Relaxed surfaces of Sc2InS (R-3m)

Miller indices refer to the conventional cell with roughly a = 3.6 Å, c = 22.8 Å. A slab's termination, or an adsorbate's site, needn't be the most stable one. Unless it was free, the lattice is the bulk crystal's, which may come from another functional.

A (10-14) slab (6 In, 6 S and 12 Sc atoms), relaxed in r2SCAN:
24
Lattice="3.5735 0 0 0 8.604 0 0 0 28.8556" pbc="T T F"
S 1.787 8.545 7.408
Sc 0 6.734 7.549
In 1.787 4.28 7.668
Sc 0 1.72 7.917
Sc 1.787 8.138 10.06
In 0 5.604 10.346
S 0 1.297 10.382
Sc 1.787 3.088 10.578
Sc 0 0.953 12.892
In 1.787 7.066 12.993
S 1.787 2.776 13.09
Sc 0 4.594 13.249
Sc 1.787 2.526 15.606
S 0 4.344 15.765
In 0 0.054 15.863
Sc 1.787 6.167 15.964
Sc 0 4.032 18.278
In 1.787 1.516 18.51
S 1.787 5.823 18.474
Sc 0 7.586 18.795
Sc 1.787 5.399 20.938
In 0 2.84 21.187
Sc 1.787 0.386 21.306
S 0 7.178 21.448
